Relaxed structures: P-4m2 AlGaAs2(112) [zincblende (110)] on Fm-3m Ba2MgWO6(110)

1 cell of AlGaAs2(112) on 1 of Ba2MgWO6(110), with [1-10] along [1-10]; the film is strained by +1.1% and +0.9% in the plane and −0.5% along its normal. The learned potential PET-MAD placed the film on the substrate, for up to three pairs of terminations. DFT then relaxed up to 6 Å on each side of the interface, with the rest of the substrate held and the rest of the film rigid, and the same atoms of each slab alone.

The interface (11 Al, 22 As, 14 Ba, 11 Ga, 7 Mg, 42 O and 7 W atoms), relaxed in r2SCAN+rVV10:
114
Lattice="5.7104 0 0 0 8.0757 0 0 0 56" pbc="T T F"
O 1.409 4.038 7.1
O 4.299 4.038 7.1
W 5.709 4.04 8.203
O 5.707 2.029 8.349
O 5.709 6.047 8.346
Ba 2.855 2.199 8.384
Ba 2.856 5.879 8.386
Mg 5.709 0.002 8.676
O 1.367 4.038 9.756
O 4.342 4.039 9.755
O 1.541 8.074 9.825
O 4.168 8.073 9.825
O 2.855 1.92 11.237
Ba 0.001 2.101 11.196
Mg 2.855 4.038 11.213
Ba 0 5.977 11.198
O 2.853 6.156 11.239
W 2.856 0.001 11.256
O 1.49 0 12.594
O 4.22 0 12.594
O 1.365 4.038 12.719
O 4.346 4.038 12.719
Mg 0 0 14.084
Ba 2.855 2.019 14.084
O 0 2.108 14.084
W 0 4.038 14.084
O 0 5.968 14.084
Ba 2.855 6.057 14.084
O 1.365 4.038 15.449
O 4.346 4.038 15.449
O 1.49 0 15.575
O 4.22 0 15.575
W 2.855 0 16.939
O 2.855 1.93 16.939
Ba 0 2.019 16.939
Mg 2.855 4.038 16.939
Ba 0 6.057 16.939
O 2.855 6.146 16.939
O 1.49 0 18.304
O 4.22 0 18.304
O 1.365 4.038 18.43
O 4.346 4.038 18.43
Mg 0 0 19.795
Ba 2.855 2.019 19.795
O 0 2.108 19.795
W 0 4.038 19.795
O 0 5.968 19.795
Ba 2.855 6.057 19.795
O 1.365 4.038 21.159
O 4.346 4.038 21.159
O 1.477 0 21.318
O 4.221 0 21.306
W 2.856 0 22.638
O 2.85 1.92 22.638
O 2.85 6.156 22.639
Ba 5.7 2.083 22.684
Mg 2.848 4.038 22.68
Ba 5.7 5.994 22.683
O 1.546 0.001 24.078
O 4.197 0 24.054
O 1.305 4.038 24.08
O 4.283 4.038 24.199
Mg 0.018 0 25.274
Ba 2.88 2.116 25.503
O 5.688 2.063 25.495
Ba 2.879 5.96 25.503
O 5.69 6.014 25.493
W 0.055 4.039 25.618
O 1.483 4.037 26.672
O 4.449 4.044 26.989
As 2.562 1.934 28.716
Al 3.877 4.047 28.693
As 2.535 6.141 28.716
Ga 3.762 8.065 29.39
As 5.474 4.033 30.638
Al 1.236 2.061 30.75
Ga 1.221 6.008 30.773
As 5.603 0.002 30.89
Ga 4.113 4.033 32.724
Al 4.058 0.001 32.811
As 2.658 2.034 32.761
As 2.667 6.037 32.765
Ga 1.224 2.013 34.757
As 5.523 4.043 34.756
Al 1.24 6.049 34.759
As 5.525 8.058 34.76
Ga 4.08 0.002 36.749
As 2.668 2.031 36.748
Al 4.095 4.038 36.751
As 2.67 6.046 36.752
As 5.523 0.02 38.741
Al 1.24 2.026 38.744
As 5.525 4.035 38.745
Ga 1.224 6.066 38.742
Al 4.095 0.015 40.736
As 2.67 2.023 40.737
Ga 4.08 4.054 40.734
As 2.668 6.084 40.733
As 5.525 0.012 42.73
Ga 1.224 2.043 42.727
As 5.523 4.072 42.726
Al 1.24 6.079 42.729
Ga 4.065 0.024 44.703
As 2.636 2.046 44.74
Al 4.078 4.052 44.698
As 2.653 6.068 44.725
As 5.536 0.015 46.702
As 5.538 4.046 46.685
Al 1.247 2.027 46.802
Ga 1.245 6.073 46.779
Ga 3.673 4.056 48.239
Al 3.676 0.001 48.251
As 2.518 2.028 48.906
As 2.487 6.059 48.919

The strained slab of P-4m2 AlGaAs2(112) [zincblende (110)] alone (11 Al, 22 As and 11 Ga atoms), relaxed in r2SCAN+rVV10:
44
Lattice="5.7104 0 0 0 8.0757 0 0 0 33.6" pbc="T T F"
As 2.493 2.015 6.622
As 2.466 6.056 6.618
Al 3.648 4.042 7.3
Ga 3.651 8.064 7.295
Al 1.231 2.018 8.735
As 5.516 0 8.843
As 5.514 4.032 8.837
Ga 1.222 6.052 8.755
As 2.618 2.008 10.799
Ga 4.045 4.03 10.838
As 2.629 6.058 10.805
Al 4.058 8.074 10.839
Ga 1.2 2.01 12.812
As 5.499 4.04 12.811
Al 1.215 6.046 12.814
As 5.501 8.055 12.815
As 2.644 2.028 14.803
Al 4.07 4.035 14.806
As 2.646 6.043 14.807
Ga 4.055 8.075 14.804
As 5.499 0.017 16.796
Al 1.215 2.023 16.799
As 5.501 4.032 16.799
Ga 1.2 6.063 16.797
Al 4.07 0.012 18.791
As 2.646 2.02 18.792
Ga 4.055 4.052 18.789
As 2.644 6.081 18.788
As 5.501 0.009 20.784
Ga 1.2 2.04 20.781
As 5.499 4.069 20.78
Al 1.215 6.076 20.784
Ga 4.041 0.021 22.758
As 2.611 2.043 22.795
Al 4.054 4.049 22.753
As 2.629 6.065 22.78
As 5.514 4.043 24.74
As 5.512 0.012 24.756
Ga 1.221 6.07 24.834
Al 1.223 2.024 24.857
Ga 3.648 4.053 26.294
Al 3.652 8.073 26.306
As 2.494 2.025 26.961
As 2.463 6.056 26.974
